Relaxed structures: amorphous Ge8Te60Se32

A learned potential made each cell by melting and quenching, and DFT then relaxed it at 0 K.

A cell of the glass, with its volume free (8 Ge, 32 Se and 60 Te atoms), relaxed in r2SCAN+rVV10:
100
Lattice="15.1937 0 0 0 15.1937 0 0 0 15.1937" pbc="T T T"
Te 13.707 15.075 0.15
Te 10.478 5.337 0.52
Te 3.577 6.45 0.643
Te 7.614 8.739 0.634
Se 2.309 4.257 0.796
Te 6.949 11.417 0.902
Te 0.583 1.47 0.992
Te 0.358 10.777 1.086
Te 11.397 8.162 1.181
Ge 9.82 13.876 1.205
Ge 0.341 5.344 1.696
Te 2.913 11.588 1.803
Te 7.277 5.168 1.989
Te 4.184 14.795 2.048
Te 5.33 2.174 2.102
Se 13.94 3.81 2.505
Se 8.875 12.088 2.483
Te 13.98 12.562 2.482
Se 5.554 8.805 2.576
Te 8.228 1.332 2.713
Se 10.779 0.133 2.76
Te 5.006 6.398 3.167
Te 1.197 7.239 3.293
Te 9.431 8.42 3.29
Te 8.818 5.261 4.297
Te 12.59 6.016 4.317
Te 1.905 2.531 4.405
Te 4.59 2.981 4.684
Te 1.969 14.948 4.659
Te 14.07 11.078 4.812
Te 6.923 13.725 4.807
Te 8.095 2.635 5.135
Te 2.865 9.624 5.086
Se 5.448 11.563 5.139
Te 11.479 8.491 5.212
Se 13.196 2.227 5.5
Te 15.063 6.154 5.485
Te 13.252 14.872 5.677
Te 1.307 11.786 5.954
Se 5.829 0.084 6.492
Te 9.342 12.321 6.553
Se 3.482 6.16 6.735
Se 0.389 14.744 6.743
Se 7.069 6.293 7.235
Te 10.11 0.119 7.384
Ge 2.969 8.38 7.358
Ge 5.282 11.512 7.531
Ge 12.815 2.676 7.81
Te 9.519 5.821 7.843
Se 11.503 11.668 7.826
Se 7.145 2.992 8.091
Se 13.526 4.896 8.347
Se 3.399 12.684 8.284
Te 10.504 8.314 8.425
Se 10.579 2.469 8.477
Te 7.395 0.515 8.576
Se 1.976 3.134 8.587
Se 4.867 9.315 8.575
Se 1.036 8.541 8.708
Te 7.534 12.177 8.73
Te 3.417 5.156 9.21
Se 14.135 1.476 9.415
Te 11.87 13.611 9.504
Te 6.194 6.91 9.596
Ge 15.142 3.652 9.66
Se 0.074 12.241 9.675
Te 1.982 10.494 10.34
Te 2.357 14.462 10.509
Te 4.549 0.944 10.669
Te 6.613 4.201 10.691
Te 13.154 11.38 10.836
Te 10.404 8.34 11.229
Te 9.404 4.611 11.45
Te 12.812 7.132 11.651
Se 9.727 0.763 11.799
Se 0.215 4.625 11.81
Se 8.754 12.323 11.831
Te 12.303 4.383 11.974
Te 5.938 12.414 12.07
Te 1.058 1.135 12.269
Te 2.897 4.336 12.285
Te 4.747 8.01 12.419
Te 0.241 9.318 12.371
Te 13.574 0.614 12.622
Se 5.785 14.894 12.6
Te 3.07 12.142 12.813
Se 2.546 6.814 12.973
Ge 9.097 2.657 13.144
Ge 9.333 14.077 13.222
Te 5.934 5.034 13.353
Te 14.415 11.567 13.576
Se 6.791 2.609 13.938
Se 11.178 13.221 14.528
Se 10.025 9.47 14.719
Te 3.84 10.132 14.698
Te 2.722 0.216 14.917
Te 12.91 4.257 14.873
Se 14.468 6.383 14.969
Se 10.442 2.588 15.091
Se 7.983 14.771 15.093

A cell of the glass, with its volume free (8 Ge, 32 Se and 60 Te atoms), relaxed in r2SCAN+rVV10:
100
Lattice="15.1 0 0 0 15.1 0 0 0 15.1" pbc="T T T"
Te 11.079 5.158 0.049
Ge 0.004 3.763 0.068
Te 11.013 2.344 0.302
Te 3.754 0.683 0.377
Te 6.902 2.426 0.492
Te 9.739 14.352 0.529
Te 6.884 14.674 0.469
Te 6.909 5.681 0.566
Te 14.704 8.021 0.935
Te 2.246 4.555 1.162
Te 0.517 13.022 1.152
Te 11.99 11.145 1.37
Se 13.545 3.855 1.939
Te 2.782 9.631 2.319
Te 8.894 2.319 2.419
Te 9.179 8.468 2.43
Te 5.494 9.293 2.418
Te 3.189 12.555 2.766
Te 9.463 5.71 2.887
Te 3.486 0.396 3.131
Te 5.126 6.154 3.074
Se 12.835 0.31 3.233
Te 0.478 0.784 3.197
Te 4.809 3.397 3.517
Te 0.129 5.068 3.48
Te 11.284 9.642 3.707
Te 6.896 14.5 4.428
Se 6.907 2.473 4.536
Te 7.613 11.759 4.538
Se 14.028 12.143 4.49
Se 5.801 9.471 4.958
Te 0.603 2.807 5.085
Te 7.851 5.871 5.227
Ge 13.049 14.217 5.249
Te 3.024 12.044 5.574
Se 0.219 8.904 5.675
Te 12.386 2.417 5.794
Te 4.369 7.281 5.818
Te 9.922 1.131 5.918
Se 12.415 6.503 6.309
Se 10.929 13.855 6.266
Ge 14.25 10.905 6.475
Te 3.045 14.576 6.591
Se 9.337 4.525 6.83
Te 5.835 14.946 6.916
Se 14.654 14.874 6.922
Se 1.046 5.747 7.09
Te 8.513 11.667 7.199
Ge 14.406 7.369 7.29
Se 12.149 10.455 7.495
Te 3.045 9.079 7.599
Se 9.167 8.14 7.849
Ge 10.617 6.276 7.88
Te 6.177 3.232 7.957
Se 12.877 3.008 8.263
Se 0.306 11.632 8.444
Te 6.073 12.057 8.424
Se 3.818 2.516 8.632
Te 5.581 9.333 8.663
Ge 13.481 0.73 8.783
Te 0.956 4.407 9.303
Ge 13.636 10.294 9.346
Se 4.447 6.312 9.64
Se 14.468 8.036 9.556
Se 11.551 14.612 9.595
Se 7.944 0.044 9.776
Te 9.137 2.378 9.854
Se 11.119 5.612 10.115
Ge 9.394 8.89 10.115
Te 3.833 0.429 10.171
Te 6.45 4.794 10.218
Se 9.806 11.17 10.152
Se 0.197 0.585 10.288
Te 3.499 12.203 10.735
Se 2.462 5.837 10.807
Se 11.291 7.776 11.057
Te 2.124 9.853 11.2
Se 12.624 11.044 11.354
Te 7.217 8.356 11.493
Te 14.867 2.776 11.68
Te 11.82 0.24 12.009
Se 5.027 1.24 12.23
Se 10.013 2.255 12.181
Te 7.243 14.815 12.196
Te 14.871 11.707 12.583
Te 5.723 11.845 12.757
Te 9.869 13 13.144
Se 14.303 5.196 13.41
Te 8.926 5.463 13.539
Te 4.879 5.997 13.738
Te 0.838 7.28 13.699
Te 8.667 8.714 13.863
Se 4.904 9.582 13.888
Se 0.01 1.654 14.064
Se 3.579 3.85 14.063
Te 2.383 9.988 14.053
Te 13.431 13.322 14.375
Te 2.722 13.317 14.568
Te 8.081 11.343 14.66
Te 12.404 9.026 14.834

A cell of the glass, with its volume free (8 Ge, 32 Se and 60 Te atoms), relaxed in r2SCAN+rVV10:
100
Lattice="15.0995 0 0 0 15.0995 0 0 0 15.0995" pbc="T T T"
Se 1.143 13.46 0.014
Se 10.944 2.193 0.474
Te 10.819 8.543 0.786
Se 8.265 14.457 0.902
Se 4.431 0.466 0.961
Ge 8.75 1.697 1.173
Te 2.412 5.934 1.244
Te 3.719 10.353 1.202
Ge 7.294 9.268 1.508
Se 5.87 7.433 1.784
Se 6.123 11.276 1.926
Te 13.441 11.554 2.06
Te 2.407 12.604 2.097
Te 12.744 0.927 2.19
Te 7.369 5.24 2.398
Te 12.958 8.214 2.477
Te 1.32 1.458 2.633
Se 9.255 9.418 2.78
Te 14.232 3.474 3.097
Se 8.309 2.556 3.308
Te 4.802 3.988 3.421
Te 12.104 5.629 3.435
Se 11.591 11.839 3.841
Te 6.084 0.337 3.996
Se 10.82 0.595 4.002
Te 14.588 14.817 4.269
Te 1.453 8.875 4.426
Se 8.508 6.092 4.561
Te 4.514 13.271 4.724
Te 0.573 11.499 4.766
Te 2.586 2.705 4.923
Te 0.936 4.899 5.145
Te 4.365 6.146 5.182
Te 12.101 13.916 5.385
Te 7.94 12.06 5.608
Te 8.224 14.777 5.769
Se 12.635 6.255 5.865
Te 11.117 9.491 6.044
Ge 6.759 5.677 6.183
Se 2.822 14.476 6.288
Se 6.852 3.332 6.64
Te 2.877 8.644 6.754
Te 12.81 3.423 6.881
Se 14.258 11.377 6.974
Te 10.22 6.98 7.059
Te 10.006 3.323 7.363
Te 5.841 11.74 7.447
Te 4.348 3.186 7.61
Se 10.268 11.185 7.725
Te 7.354 7.715 7.866
Se 0.837 7.744 8.04
Te 4.356 0.406 8.065
Te 13.025 0.93 8.174
Te 0.749 0.956 8.381
Te 1.252 3.674 8.617
Te 9.636 0.949 8.675
Te 0.936 11.902 8.728
Te 12.706 7.545 9.489
Te 7.163 10.816 9.67
Se 4.172 6.282 9.762
Te 11.944 10.754 9.765
Ge 8.353 13.212 9.962
Te 1.36 9.345 10.05
Te 12.398 13.531 10.056
Te 12.891 4.816 10.195
Se 6.855 3.568 10.445
Se 3.713 11.994 10.543
Te 8.146 7.307 10.642
Se 6.493 14.79 10.576
Ge 6.086 5.723 10.988
Te 2.359 3.856 11.166
Te 9.221 4.225 11.462
Te 9.948 1.514 11.758
Te 13.918 8.635 11.769
Ge 4.842 13.634 11.806
Se 14.095 13.52 11.93
Te 12.645 2.163 11.963
Se 0.519 2.253 12.043
Te 10.053 10.451 11.968
Te 2.664 6.962 12.056
Se 3.185 0.224 12.166
Se 9.253 12.819 12.231
Te 2.355 10.992 12.62
Te 12.107 5.078 12.905
Se 11.672 7.738 13.061
Te 4.246 9.003 13.055
Se 6.742 1.438 13.161
Se 5.768 6.066 13.379
Te 8.216 6.804 13.717
Se 5.666 12.673 13.807
Te 12.655 14.364 13.898
Se 7.886 9.316 14.222
Te 0.702 7.237 14.426
Ge 2.7 0.061 14.463
Te 0.984 2.154 14.657
Te 3.21 3.963 14.711
Ge 6.301 14.775 14.726
Te 11.907 11.842 14.883
Se 7.165 2.928 14.954
Se 0.937 9.676 15.016

A cell of the glass, with its volume free (8 Ge, 32 Se and 60 Te atoms), relaxed in r2SCAN+rVV10:
100
Lattice="14.9707 0 0 0 14.9707 0 0 0 14.9707" pbc="T T T"
Se 5.125 1.954 0.142
Ge 5.895 4.211 0.148
Se 6.937 8.491 0.338
Se 13.539 5.505 0.637
Se 1.586 7.56 0.646
Te 11.76 12.048 0.931
Se 8.87 1.776 1.208
Te 0.429 3.607 1.177
Te 5.004 12.251 1.196
Se 0.89 11.655 1.419
Te 9.676 6.131 1.454
Te 12.416 0.695 2.038
Ge 14.581 7.162 1.957
Te 3.96 8.543 1.994
Se 6.236 5.098 2.288
Se 13.147 9.038 2.347
Se 6.166 14.13 2.441
Te 6.487 9.903 2.519
Te 1.983 1.235 2.715
Te 12.211 3.237 3.092
Te 14.722 14.577 3.188
Te 5.682 2.866 3.626
Te 8.788 12.317 3.646
Te 11.192 6.503 3.813
Se 0.145 6.178 4.04
Te 10.065 9.884 4.027
Se 3.916 7.132 4.197
Se 7.466 7.269 4.231
Se 8.832 1.037 4.507
Ge 13.906 9.786 4.526
Se 1.3 9.944 4.648
Se 1.913 2.874 4.69
Se 13.117 11.962 4.905
Te 10.536 14.17 4.895
Te 9.004 5.233 5.029
Ge 1.762 7.652 5.024
Te 5.304 14.919 4.964
Te 3.058 13.257 5.121
Te 4.788 10.98 5.243
Te 10.948 2.702 5.564
Te 6.311 3.619 6.213
Se 13.395 3.854 6.164
Se 13.184 8.206 6.226
Te 13.86 0.557 6.341
Te 6.9 8.541 6.32
Te 9.489 9.596 6.675
Te 1.881 1.398 6.815
Te 3.798 5.211 6.763
Te 14.897 12.906 6.962
Te 6.33 12.408 7.226
Se 1.66 6.996 7.28
Se 4.496 1.027 7.534
Te 9.648 14.277 7.702
Te 13.131 9.921 8.137
Te 13.479 4.987 8.462
Te 10.812 5.777 8.479
Te 3.94 8.877 8.536
Te 3.812 13.5 8.516
Te 7.542 6.362 8.935
Te 2.232 11.027 8.864
Se 1.319 14.254 8.912
Te 13.073 1.212 8.988
Te 6.328 10.398 9.245
Se 4.077 5.258 9.342
Te 11.711 13.851 9.434
Te 6.794 14.494 9.614
Se 14.84 9.136 9.822
Te 7.088 3.82 9.878
Te 10.938 8.58 10.008
Te 9.748 2.853 10.09
Te 1.896 4.319 10.373
Te 8.656 12.135 10.917
Te 13.661 7.101 11.116
Te 3.857 1.796 11.271
Te 8.01 8.004 11.285
Te 10.993 4.863 11.673
Te 3.84 9.173 11.715
Te 11.072 10.798 11.782
Se 1.018 6.185 11.856
Te 5.128 14.356 12.144
Te 8.831 1.026 12.19
Te 5.538 7.106 12.345
Te 1.645 13.347 12.522
Te 7.115 11.952 13.264
Se 14.514 10.024 13.454
Se 14.368 13.96 13.524
Ge 3.441 2.838 13.62
Se 11.42 3.45 13.81
Se 7.804 4.8 13.759
Te 10.858 13.89 13.919
Se 1.088 2.493 13.955
Ge 9.16 2.833 14.107
Se 3.897 5.144 14.118
Te 9.001 9.484 14.202
Se 3.641 10.192 14.209
Te 3.269 14.238 14.536
Se 10.843 7.535 14.698
Ge 14.086 11.965 14.798
Ge 1.397 9.866 14.912
Te 8.355 14.365 14.936

A cell of the glass, with its volume free (8 Ge, 32 Se and 60 Te atoms), relaxed in r2SCAN+rVV10:
100
Lattice="15.1507 0 0 0 15.1507 0 0 0 15.1507" pbc="T T T"
Se 6.582 4.459 0.083
Te 13.527 5.636 0.44
Te 10.472 6.71 0.407
Te 10.289 12.447 0.439
Te 9.943 3.84 0.454
Ge 6.877 11.266 0.538
Te 3.689 1.368 0.662
Te 7.653 7.334 0.655
Te 14.761 1.491 1.013
Se 4.702 10.367 1.045
Te 14.697 12.972 1.017
Se 8.649 9.738 1.084
Te 1.386 8.808 1.182
Se 9.929 1.066 1.313
Te 14.214 10.198 1.534
Te 12.216 13.264 2.214
Se 6.873 12.946 2.299
Te 6.511 3.441 2.446
Se 4.532 7.164 2.359
Se 2.292 4.032 2.635
Se 12.81 2.048 2.887
Te 13.406 5.172 3.122
Ge 5.236 11.448 3.119
Ge 4.464 4.908 3.168
Se 13.272 7.719 3.415
Se 10.678 4.666 3.74
Se 0.933 0.201 3.964
Te 9.779 6.922 4.095
Te 1.413 9.818 4.096
Te 9.243 14.433 4.194
Se 3.464 12.507 4.296
Ge 5.091 8.043 4.531
Se 6.513 9.921 4.482
Se 4.455 1.189 4.591
Ge 13.89 0.928 4.653
Se 1.572 3.857 4.892
Ge 2.234 1.593 5.368
Se 4.476 4.915 5.565
Se 6.396 6.342 5.59
Te 12.757 13.902 5.608
Te 7.952 2.962 5.735
Te 10.147 1.307 5.832
Te 14.191 8.044 5.824
Te 2.786 8.177 5.769
Te 4.92 14.066 5.766
Te 9.862 10.638 6.042
Se 8.57 12.802 6.105
Se 13.892 2.401 6.54
Se 12.667 6.157 6.724
Te 10.342 7.127 6.848
Se 14.848 13.726 7.054
Se 4.977 11.12 7.288
Te 6.216 1.768 7.5
Te 12.086 11.193 7.649
Se 2.186 1.316 7.76
Ge 14.997 0.805 7.917
Te 3.076 12.265 8.477
Se 0.648 7.757 8.782
Te 5.405 5.155 8.886
Te 11.743 0.344 9.243
Te 6.872 10.892 9.217
Te 11.343 4.185 9.363
Te 3.455 7.645 9.394
Se 8.736 4.338 9.482
Te 11.007 12.794 9.643
Te 7.272 13.615 9.554
Te 7.813 1.994 9.813
Te 6.307 7.66 9.903
Se 14.192 4.343 10.043
Te 12.313 8.116 10.064
Se 14.13 0.745 10.154
Se 9.448 10.076 10.329
Te 2.55 10.208 10.338
Ge 14.471 6.661 10.366
Te 4.896 14.594 10.586
Te 1.956 3.777 10.656
Te 4.77 3.682 11.06
Te 14.123 10.546 11.161
Te 0.704 12.904 11.854
Te 11.727 4.122 12.102
Te 10.298 0.044 12.234
Te 4.605 11.019 12.186
Te 11.096 7.221 12.544
Te 6.07 0.854 12.686
Se 14.994 6.722 12.74
Te 9.981 9.934 12.772
Te 6.887 7.342 12.871
Te 9.05 3.794 12.996
Te 12.396 11.362 13.226
Te 1.099 4.01 13.267
Te 1.047 9.005 13.38
Te 12.733 14.855 13.358
Te 4.205 7.325 13.573
Se 7.042 12.157 13.557
Te 2.409 11.91 13.786
Te 1.653 1.243 13.911
Se 13.149 2.126 14.289
Te 3.998 4.631 14.563
Se 5.133 14.726 14.714
Te 8.819 14.792 14.762

A cell of the glass, with its volume free (8 Ge, 32 Se and 60 Te atoms), relaxed in r2SCAN+rVV10:
100
Lattice="15.0086 0 0 0 15.0086 0 0 0 15.0086" pbc="T T T"
Te 4.321 14.23 0.409
Te 0.98 14.444 0.553
Te 9.302 8.222 0.722
Te 7.426 11.58 0.678
Te 14.16 8.616 0.869
Te 4.712 1.989 0.992
Te 5.804 5.637 1.221
Te 14.899 11.267 1.232
Te 8.01 2.724 1.472
Se 10.213 14.547 1.69
Se 4.131 7.532 2.018
Te 10.585 3.841 2.085
Te 13.818 2.106 2.421
Se 5.621 10.947 2.443
Ge 8.62 13.006 2.537
Te 14.914 4.661 2.697
Te 7.852 6.954 2.671
Se 11.879 11.281 2.704
Ge 5.051 13.244 2.769
Se 0.811 0.543 2.944
Te 12.265 8.015 2.892
Te 1.326 7.716 3.025
Te 12.33 13.795 3.039
Se 6.984 14.407 3.555
Te 3.941 2.211 3.7
Te 9.694 11.255 4.15
Te 6.349 3.52 4.209
Se 3.253 13.408 4.328
Te 11.193 3.054 4.631
Te 4.817 7.062 4.589
Te 2.751 10.893 4.569
Te 14.224 8.359 4.84
Te 14.352 12.558 5.322
Te 14.354 5.188 5.438
Te 10.076 7.325 5.429
Te 2.224 6.714 5.621
Te 9.347 4.658 5.945
Se 6.733 11.729 5.98
Te 7.253 1.706 6.169
Te 11.17 14.777 6.39
Te 12.423 10.781 6.457
Se 0.046 2.933 6.568
Te 6.966 9.254 6.585
Se 6.053 5.995 6.93
Te 13.776 14.559 7.14
Te 3.117 3.023 7.183
Te 3.27 10.475 7.24
Se 10.912 8.288 7.635
Te 10.16 12.561 7.808
Te 5.788 3.168 8.062
Ge 6.445 12.625 8.202
Se 4.357 13.814 8.23
Se 10.809 2.408 8.408
Se 12.734 5.578 8.474
Te 14.111 9.6 8.49
Te 1.06 11.529 8.587
Se 8.143 14.227 8.583
Ge 14.063 3.587 8.68
Te 8.595 9.704 8.841
Te 2.092 5.582 8.902
Te 5.514 7.22 9.139
Se 8.85 5.791 9.288
Se 12.759 1.756 9.55
Ge 10.852 4.527 9.579
Te 5.278 0.694 9.688
Se 6.443 10.981 9.883
Se 1.202 7.818 10.018
Se 2.936 1.716 10.058
Se 0.752 3.896 10.301
Te 12.399 12.313 10.557
Se 8.213 2.428 10.709
Se 5.255 5.126 10.655
Ge 7.601 4.718 11.027
Se 11.166 7.968 11.364
Te 3.45 8.526 11.595
Te 11.064 14.354 11.811
Se 11.509 4.265 11.876
Te 2.258 11.561 11.945
Te 9.727 9.985 12.097
Se 6.88 14.24 12.32
Te 14.798 6.688 12.404
Se 1.167 13.896 12.411
Te 3.048 0.701 12.527
Ge 10.366 6.178 12.705
Ge 7.364 1.534 12.784
Te 13.717 11.318 12.848
Se 13.689 1.372 13.05
Se 5.414 2.757 13.071
Se 8.036 5.86 13.058
Te 8.986 13.053 13.203
Te 5.296 9.376 13.687
Te 0.674 2.803 13.839
Te 2.13 7.261 13.838
Se 9.181 1.856 14.247
Te 11.311 10.811 14.218
Te 3.199 4.821 14.347
Te 14.013 5.008 14.54
Te 3.291 11.086 14.563
Te 13.254 14.599 14.904
Se 11.11 6.493 14.951
